Relaxed structures from a DFT study of the gas-phase oxidative addition CoCl2 + H2 → CoH2Cl2

They can include metastable forms and fragments. Learned potentials proposed many of the starting structures.

A free molecule (2 Cl, 1 Co and 2 H atoms, doublet), relaxed in ωB97X-D3(BJ):
5
pbc="F F F"
Co -0.143 -0.181 -0.195
Cl 1.362 -1.583 -0.29
Cl -1.827 0.993 -0.343
H -0.133 -0.138 1.223
H 0.742 0.909 -0.396
